Relaxed surfaces of Ga2ZnGeN4 (Pmn21)

Miller indices refer to the conventional cell with roughly a = 6.4 Å, b = 5.5 Å, c = 5.2 Å. A slab's termination, or an adsorbate's site, needn't be the most stable one. Unless it was free, the lattice is the bulk crystal's, which may come from another functional.

A (100) slab (8 Ga, 4 Ge, 16 N and 4 Zn atoms), relaxed in r2SCAN+rVV10 with the first 16 atoms held:
32
Lattice="5.1752 0 0 0 5.4665 0 0 0 25.1998" pbc="T T F"
N 3.231 3.643 10.16
N 0.643 1.823 10.349
Ga 2.587 1.814 10.25
Ga 0 3.653 10.259
Ge 5.173 0.939 11.85
N 3.312 1.009 11.85
N 0.552 4.632 11.85
Zn 2.59 4.568 11.85
N 0.643 1.823 13.35
Ga 2.587 1.814 13.449
Ga 0 3.653 13.44
N 3.231 3.643 13.539
N 3.14 0.834 15.04
Zn 0.002 0.898 15.04
N 0.724 4.458 15.04
Ge 2.585 4.527 15.04
N 0.643 1.757 6.893
Ga 2.419 1.931 7.245
N 3.256 3.617 7.161
Ga 5.093 3.397 7.258
N 3.154 0.823 8.64
Zn 0.008 0.871 8.575
N 0.73 4.458 8.642
Ge 2.596 4.523 8.627
N 3.24 3.644 16.547
Ga 2.607 1.83 16.674
Ga 0 3.641 16.679
N 0.671 1.841 16.761
Ge 5.045 0.732 17.984
Zn 2.483 4.713 18.088
N 3.324 0.987 18.222
N 0.583 4.596 18.241

A (110) slab (20 Ga, 10 Ge, 40 N and 10 Zn atoms), relaxed in r2SCAN+rVV10 with the first 32 atoms held:
80
Lattice="5.1752 0 0 0 8.4017 0 0 0 33.9843" pbc="T T F"
N 0.724 2.9 13.113
Ge 2.585 2.946 13.166
Ga 0 1.162 13.542
N 3.231 1.231 13.47
Ga 2.587 5.945 14.221
N 0.643 6.026 14.164
N 3.14 4.099 14.512
Zn 0.002 4.141 14.561
Zn 2.59 0.55 15.272
N 0.552 0.592 15.321
Ga 0 7.148 15.612
N 3.231 7.067 15.669
Ga 2.587 3.529 16.291
N 0.643 3.46 16.363
Ge 5.173 1.745 16.668
N 3.312 1.791 16.72
N 0.724 6.457 17.264
Ge 2.585 6.502 17.317
N 3.231 4.788 17.622
Ga 0 4.719 17.693
N 0.643 1.181 18.315
Ga 2.587 1.1 18.372
Zn 0.002 7.698 18.712
N 3.14 7.656 18.663
Zn 2.59 4.107 19.424
N 0.552 4.148 19.472
N 3.231 2.222 19.82
Ga 0 2.303 19.763
Ga 2.587 7.086 20.442
N 0.643 7.017 20.514
Ge 5.173 5.302 20.819
N 3.312 5.347 20.872
N 0.58 1.879 6.998
Zn 2.471 1.696 7.145
N 3.254 8.347 7.352
Ga 5.055 0.245 7.515
N 0.665 4.749 8.073
Ge 0.034 3.043 8.287
Ga 2.486 4.731 8.288
N 3.334 3.065 8.382
N 0.739 7.725 8.947
Ge 2.598 7.785 8.952
N 3.252 6.08 9.332
Ga 0.011 5.996 9.353
N 0.641 2.466 10.005
Ga 2.585 2.35 10.084
N 3.142 0.516 10.361
Zn 0.01 0.587 10.424
N 0.553 5.44 11.165
Zn 2.587 5.4 11.162
Ga 0.009 3.586 11.445
N 3.233 3.505 11.509
Ga 2.588 8.372 12.138
N 0.645 8.302 12.215
Ge 0.001 6.587 12.513
N 3.315 6.637 12.574
N 0.728 1.611 21.41
Ge 2.589 1.661 21.471
Ga 0.001 8.277 21.847
N 3.232 8.347 21.769
N 0.645 4.742 22.475
Ga 2.597 4.662 22.539
N 3.141 2.808 22.82
Zn 5.174 2.848 22.823
N 0.554 7.732 23.623
Zn 2.597 7.661 23.561
Ga 5.173 5.898 23.9
N 3.228 5.782 23.979
Ga 2.598 2.252 24.631
N 0.664 2.167 24.652
Ge 0.011 0.463 25.033
N 3.326 0.523 25.037
N 0.746 5.183 25.603
Ga 5.074 3.517 25.696
Ge 2.622 5.205 25.697
N 3.253 3.499 25.911
Ga 2.468 8.003 26.469
N 0.666 8.303 26.632
Zn 5.059 6.552 26.84
N 3.168 6.369 26.986
